Relaxed structures from a DFT study of interstitial H at the I2 stacking fault on (0001) in AlN (P63mc)

They can include metastable forms and reference structures, such as a clean host or a free molecule. Learned potentials proposed many of the starting structures, and made any amorphous part.

A guest at one site (Al120HN120, charge +1), relaxed in r2SCAN:
241
Lattice="9.3213 -5.3817 0 0 10.7633 0 -1.5536 -0.8969 24.9637" pbc="T T T"
N 4.661 -2.691 1.872
N 7.768 -2.69 1.872
N 0 0 1.872
N 3.108 0 1.872
N 6.215 0 1.872
N 1.554 2.691 1.872
N 4.661 2.691 1.872
N 7.769 2.691 1.872
N 0 5.382 1.872
N 3.108 5.382 1.872
N 6.215 5.382 1.872
N 1.554 8.073 1.872
Al 6.215 -3.588 2.466
Al 1.554 -0.897 2.466
Al 4.661 -0.897 2.466
Al 7.768 -0.897 2.466
Al 0 1.794 2.466
Al 3.107 1.794 2.466
Al 6.215 1.794 2.466
Al 1.554 4.485 2.466
Al 4.661 4.485 2.466
Al 7.768 4.485 2.466
Al 0.001 7.176 2.466
Al 3.108 7.176 2.466
N 6.215 -3.588 4.363
N 1.554 -0.896 4.363
N 4.661 -0.897 4.363
N 7.768 -0.897 4.363
N 0.001 1.794 4.363
N 3.107 1.794 4.363
N 6.215 1.794 4.363
N 1.554 4.485 4.363
N 4.661 4.485 4.363
N 7.769 4.485 4.363
N 0.001 7.176 4.363
N 3.107 7.176 4.363
Al 4.661 -2.69 4.952
Al 7.769 -2.691 4.952
Al 0.001 0 4.953
Al 3.107 0 4.953
Al 6.215 0 4.952
Al 1.554 2.691 4.953
Al 4.661 2.691 4.952
Al 7.768 2.691 4.952
Al 0.001 5.382 4.952
Al 3.107 5.382 4.952
Al 6.215 5.382 4.952
Al 1.554 8.073 4.952
N 4.661 -2.69 6.851
N 7.769 -2.691 6.852
N 0.001 0 6.854
N 3.107 0 6.854
N 6.214 0 6.851
N 1.554 2.691 6.854
N 4.66 2.69 6.852
N 7.768 2.691 6.851
N 0.001 5.382 6.851
N 3.107 5.382 6.851
N 6.215 5.381 6.851
N 1.554 8.074 6.852
Al 6.215 -3.588 7.436
Al 1.554 -0.897 7.438
Al 4.661 -0.897 7.437
Al 7.768 -0.897 7.436
Al 0 1.794 7.438
Al 3.107 1.794 7.438
Al 6.214 1.794 7.436
Al 1.554 4.485 7.437
Al 4.661 4.485 7.436
Al 7.768 4.485 7.437
Al 0 7.176 7.436
Al 3.108 7.176 7.436
N 6.215 -3.588 9.337
N 1.554 -0.895 9.344
N 4.66 -0.896 9.341
N 7.769 -0.897 9.337
N 0.001 1.793 9.344
N 3.106 1.793 9.344
N 6.214 1.794 9.337
N 1.554 4.484 9.341
N 4.66 4.485 9.337
N 7.769 4.486 9.341
N 0 7.177 9.337
N 3.107 7.177 9.337
Al 4.662 -2.692 9.92
Al 7.766 -2.689 9.921
Al -0.001 -0.001 9.92
Al 3.109 -0.001 9.92
Al 6.216 0 9.92
Al 1.554 2.693 9.92
Al 4.663 2.692 9.921
Al 7.767 2.69 9.92
Al 0 5.384 9.92
Al 3.108 5.384 9.92
Al 6.213 5.382 9.92
Al 1.554 8.07 9.921
N 4.663 -2.691 11.835
N 7.768 -2.691 11.838
N 6.216 -0.002 11.835
N 4.661 2.691 11.838
N 7.766 2.691 11.835
N 0.001 5.384 11.835
N 3.107 5.384 11.835
N 6.213 5.38 11.835
N 1.554 8.073 11.838
N 0.004 0.002 11.857
N 3.104 0.002 11.857
N 1.554 2.687 11.857
Al 7.756 -4.483 12.431
Al 3.112 -1.805 12.431
Al 6.214 -1.793 12.438
Al 1.554 0.897 12.384
Al 4.673 0.899 12.432
Al 7.768 0.897 12.434
Al -0.007 3.598 12.431
Al 3.115 3.598 12.431
Al 6.215 3.588 12.438
Al 1.554 6.278 12.438
Al 4.661 6.279 12.434
Al -0.004 8.958 12.431
N 7.747 -4.487 14.345
N 3.12 -1.811 14.345
N 4.682 0.895 14.345
N 7.768 0.897 14.346
N -0.008 3.607 14.345
N 3.116 3.607 14.345
N 4.661 6.279 14.346
N -0.012 8.953 14.345
N 6.214 -1.793 14.351
N 1.554 0.897 14.404
N 6.216 3.589 14.351
N 1.554 6.278 14.351
Al 6.194 -3.583 14.962
Al 1.554 -1.036 14.958
Al 4.667 -0.9 14.964
Al 7.754 -0.881 14.962
Al 6.235 1.799 14.962
Al -0.121 1.864 14.957
Al 3.228 1.864 14.958
Al 1.554 4.492 14.964
Al 4.675 4.5 14.962
Al 7.762 4.482 14.964
Al -0.006 7.156 14.962
Al 3.114 7.156 14.962
H 1.551 0.897 15.429
N 1.554 -0.883 16.84
N 0.012 1.787 16.84
N 3.096 1.787 16.84
N 6.217 -3.588 16.854
N 4.661 -0.896 16.854
N 7.77 -0.898 16.854
N 6.213 1.794 16.854
N 1.554 4.484 16.854
N 4.66 4.484 16.854
N 7.769 4.485 16.854
N 0.001 7.178 16.854
N 3.107 7.178 16.854
Al 7.764 -4.489 17.463
Al 3.113 -1.795 17.463
Al 6.216 -1.794 17.461
Al 1.554 0.897 17.528
Al 4.665 0.893 17.463
Al 7.768 0.897 17.462
Al 0.002 3.594 17.463
Al 3.106 3.594 17.463
Al 6.214 3.588 17.461
Al 1.554 6.28 17.461
Al 4.661 6.279 17.462
Al -0.005 8.969 17.463
N 7.772 -4.483 19.35
N 3.105 -1.791 19.35
N 4.658 0.899 19.35
N 0.001 3.585 19.35
N 3.107 3.585 19.35
N 0.004 8.972 19.35
N 6.214 -1.793 19.35
N 1.554 0.897 19.381
N 7.768 0.897 19.35
N 6.216 3.589 19.35
N 1.554 6.278 19.35
N 4.661 6.279 19.35
Al 6.214 -3.587 19.956
Al 1.554 -0.905 19.972
Al 4.661 -0.897 19.958
Al 7.767 -0.896 19.956
Al -0.007 1.798 19.972
Al 3.115 1.798 19.972
Al 6.216 1.795 19.956
Al 1.554 4.485 19.958
Al 4.662 4.485 19.956
Al 7.768 4.485 19.958
Al 0.001 7.175 19.956
Al 3.108 7.175 19.956
N 6.215 -3.588 21.846
N 4.661 -0.896 21.847
N 7.769 -0.897 21.846
N 6.214 1.794 21.846
N 1.554 4.485 21.847
N 4.661 4.485 21.846
N 7.769 4.485 21.847
N 0.001 7.176 21.846
N 3.108 7.176 21.846
N 1.554 -0.898 21.855
N -0.001 1.795 21.855
N 3.109 1.795 21.855
Al 6.215 -1.794 22.45
Al 7.768 0.897 22.449
Al 6.214 3.588 22.45
Al 1.554 6.279 22.45
Al 4.661 6.279 22.449
Al 7.766 -4.485 22.454
Al 3.109 -1.795 22.454
Al 1.554 0.897 22.456
Al 4.663 0.897 22.454
Al 0 3.59 22.454
Al 3.108 3.59 22.454
Al -0.001 8.968 22.454
N 7.768 -4.485 24.344
N 3.108 -1.794 24.344
N 6.215 -1.794 24.341
N 1.554 0.897 24.345
N 4.662 0.897 24.344
N 7.768 0.897 24.341
N 0.001 3.589 24.344
N 3.108 3.589 24.344
N 6.215 3.588 24.341
N 1.554 6.279 24.341
N 4.661 6.279 24.341
N 0 8.969 24.344
Al 6.214 -3.587 24.941
Al 1.554 -0.897 24.942
Al 4.662 -0.897 24.942
Al 7.768 -0.896 24.942
Al 0 1.794 24.942
Al 3.108 1.794 24.942
Al 6.215 1.794 24.942
Al 1.554 4.486 24.942
Al 4.662 4.485 24.942
Al 7.768 4.485 24.942
Al 0 7.175 24.941
Al 3.108 7.175 24.941

A guest at one site (Al120HN120, charge +1), relaxed in r2SCAN:
241
Lattice="9.3213 -5.3817 0 0 10.7633 0 -1.5536 -0.8969 24.9637" pbc="T T T"
N 4.66 -2.69 1.871
N 7.767 -2.69 1.871
N -0.001 0.001 1.871
N 3.106 0 1.871
N 6.213 0 1.872
N 1.552 2.691 1.871
N 4.66 2.691 1.872
N 7.767 2.691 1.871
N -0.001 5.382 1.87
N 3.106 5.382 1.871
N 6.214 5.382 1.871
N 1.552 8.073 1.871
Al 6.214 -3.587 2.469
Al 1.553 -0.897 2.469
Al 4.66 -0.897 2.469
Al 7.767 -0.896 2.469
Al -0.001 1.794 2.469
Al 3.106 1.794 2.469
Al 6.214 1.794 2.47
Al 1.553 4.485 2.469
Al 4.66 4.486 2.469
Al 7.767 4.485 2.469
Al -0.001 7.176 2.469
Al 3.106 7.176 2.469
N 6.215 -3.588 4.362
N 1.554 -0.897 4.362
N 4.661 -0.897 4.363
N 7.769 -0.897 4.362
N 0 1.793 4.362
N 3.108 1.793 4.363
N 6.215 1.793 4.363
N 1.554 4.484 4.362
N 4.661 4.485 4.362
N 7.768 4.484 4.362
N 0.001 7.175 4.362
N 3.108 7.175 4.362
Al 4.662 -2.692 4.955
Al 7.768 -2.692 4.955
Al 0.001 -0.001 4.955
Al 3.108 -0.001 4.955
Al 6.215 -0.001 4.956
Al 1.554 2.69 4.955
Al 4.661 2.691 4.955
Al 7.769 2.69 4.956
Al 0.001 5.381 4.956
Al 3.108 5.381 4.955
Al 6.215 5.381 4.955
Al 1.554 8.072 4.956
N 4.663 -2.692 6.851
N 7.77 -2.693 6.851
N 0.002 -0.001 6.852
N 3.109 -0.001 6.852
N 6.217 -0.002 6.852
N 1.555 2.69 6.852
N 4.663 2.69 6.852
N 7.77 2.689 6.852
N 0.002 5.381 6.852
N 3.109 5.381 6.852
N 6.216 5.381 6.852
N 1.555 8.071 6.852
Al 6.217 -3.589 7.441
Al 1.555 -0.899 7.44
Al 4.663 -0.899 7.439
Al 7.771 -0.899 7.44
Al 0.002 1.792 7.44
Al 3.109 1.793 7.439
Al 6.217 1.792 7.439
Al 1.556 4.484 7.44
Al 4.663 4.484 7.44
Al 7.769 4.483 7.44
Al 0.002 7.174 7.441
Al 3.109 7.175 7.44
N 6.218 -3.589 9.341
N 1.556 -0.899 9.34
N 4.665 -0.899 9.339
N 7.774 -0.901 9.339
N 0.003 1.791 9.34
N 3.11 1.792 9.339
N 6.218 1.791 9.339
N 1.558 4.483 9.34
N 4.664 4.483 9.34
N 7.769 4.482 9.34
N 0.003 7.173 9.341
N 3.11 7.175 9.339
Al 4.665 -2.692 9.926
Al 7.772 -2.694 9.926
Al 0.001 -0.004 9.923
Al 3.111 -0.003 9.92
Al 6.221 -0.004 9.919
Al 1.557 2.689 9.922
Al 4.665 2.689 9.92
Al 7.771 2.688 9.925
Al 0.005 5.379 9.926
Al 3.111 5.382 9.923
Al 6.217 5.38 9.926
Al 1.557 8.071 9.926
N 4.666 -2.692 11.842
N 7.774 -2.695 11.843
N 0.001 -0.005 11.839
N 3.113 -0.003 11.839
N 6.226 -0.007 11.835
N 1.559 2.688 11.84
N 4.666 2.687 11.839
N 7.771 2.687 11.842
N 0.007 5.378 11.843
N 3.112 5.384 11.839
N 6.217 5.379 11.842
N 1.557 8.071 11.842
Al 7.77 -4.489 12.438
Al 3.111 -1.798 12.437
Al 6.221 -1.799 12.437
Al 1.552 0.889 12.421
Al 4.677 0.887 12.413
Al 7.775 0.893 12.437
Al 0.005 3.585 12.439
Al 3.113 3.593 12.421
Al 6.22 3.586 12.437
Al 1.558 6.278 12.438
Al 4.666 6.279 12.438
Al 0.002 8.965 12.438
N 1.562 0.891 14.347
N 4.685 0.883 14.339
N 3.117 3.583 14.347
N 7.773 -4.489 14.357
N 3.111 -1.797 14.355
N 6.221 -1.797 14.355
N 7.773 0.893 14.355
N 0.009 3.582 14.361
N 6.219 3.586 14.355
N 1.56 6.276 14.357
N 4.665 6.277 14.355
N 0.003 8.966 14.355
Al 3.141 1.774 14.818
Al 1.556 -0.908 14.949
Al 4.666 -0.91 14.946
Al 0 1.786 14.945
Al 6.228 1.795 14.946
Al 1.56 4.488 14.945
Al 4.672 4.488 14.949
Al 6.219 -3.589 14.953
Al 7.773 -0.9 14.955
Al 7.773 4.481 14.955
Al 0.003 7.171 14.953
Al 3.113 7.173 14.955
H 2.156 2.343 16.538
N 3.019 1.844 16.816
N 6.22 -3.574 16.853
N 1.548 -0.927 16.855
N 4.642 -0.878 16.85
N 7.768 -0.897 16.856
N 0.024 1.787 16.859
N 6.188 1.801 16.85
N 1.571 4.467 16.859
N 4.683 4.504 16.855
N 7.773 4.486 16.857
N -0.009 7.163 16.853
N 3.109 7.17 16.857
Al 7.761 -4.482 17.454
Al 3.105 -1.809 17.459
Al 6.212 -1.785 17.453
Al 1.466 0.788 17.529
Al 4.681 0.885 17.459
Al 7.759 0.894 17.453
Al -0.007 3.592 17.467
Al 6.226 3.597 17.459
Al 3.158 3.718 17.529
Al 1.548 6.283 17.454
Al 4.674 6.301 17.457
Al -0.013 8.946 17.457
N 7.767 -4.48 19.346
N 3.102 -1.794 19.35
N 6.205 -1.785 19.344
N 4.635 0.912 19.327
N 7.755 0.9 19.344
N 6.212 3.593 19.35
N 1.549 6.277 19.346
N 4.66 6.282 19.349
N -0.003 8.968 19.349
N 1.547 0.888 19.375
N -0.002 3.589 19.354
N 3.111 3.597 19.375
Al 6.211 -3.58 19.955
Al 1.549 -0.915 19.977
Al 4.651 -0.895 19.953
Al 7.76 -0.892 19.955
Al -0.013 1.8 19.971
Al 3.097 1.799 19.975
Al 6.208 1.801 19.953
Al 1.542 4.493 19.971
Al 4.674 4.498 19.977
Al 7.767 4.488 19.957
Al -0.008 7.174 19.955
Al 3.104 7.174 19.956
N 6.211 -3.584 21.843
N 4.656 -0.89 21.84
N 7.764 -0.895 21.843
N 6.206 1.795 21.84
N 7.765 4.487 21.845
N -0.005 7.176 21.843
N 3.104 7.177 21.845
N 1.55 -0.898 21.856
N -0.004 1.796 21.852
N 3.102 1.797 21.852
N 1.55 4.487 21.852
N 4.66 4.489 21.856
Al 6.21 -1.79 22.449
Al 7.762 0.898 22.449
Al 7.762 -4.483 22.454
Al 3.106 -1.793 22.454
Al 1.548 0.897 22.459
Al 4.657 0.899 22.457
Al -0.006 3.591 22.456
Al 3.104 3.592 22.459
Al 6.213 3.588 22.454
Al 1.549 6.283 22.454
Al 4.659 6.284 22.455
Al -0.006 8.968 22.455
N 7.765 -4.484 24.342
N 3.106 -1.793 24.342
N 6.211 -1.792 24.339
N 1.551 0.898 24.344
N 4.658 0.898 24.343
N 7.764 0.899 24.339
N -0.003 3.59 24.343
N 3.105 3.589 24.344
N 6.213 3.588 24.342
N 1.551 6.281 24.342
N 4.659 6.281 24.342
N -0.003 8.97 24.342
Al 6.212 -3.585 24.944
Al 1.551 -0.897 24.944
Al 4.659 -0.896 24.945
Al 7.764 -0.895 24.943
Al -0.003 1.795 24.945
Al 3.105 1.795 24.946
Al 6.212 1.795 24.945
Al 1.551 4.487 24.945
Al 4.659 4.486 24.944
Al 7.766 4.486 24.945
Al -0.003 7.176 24.944
Al 3.105 7.177 24.945
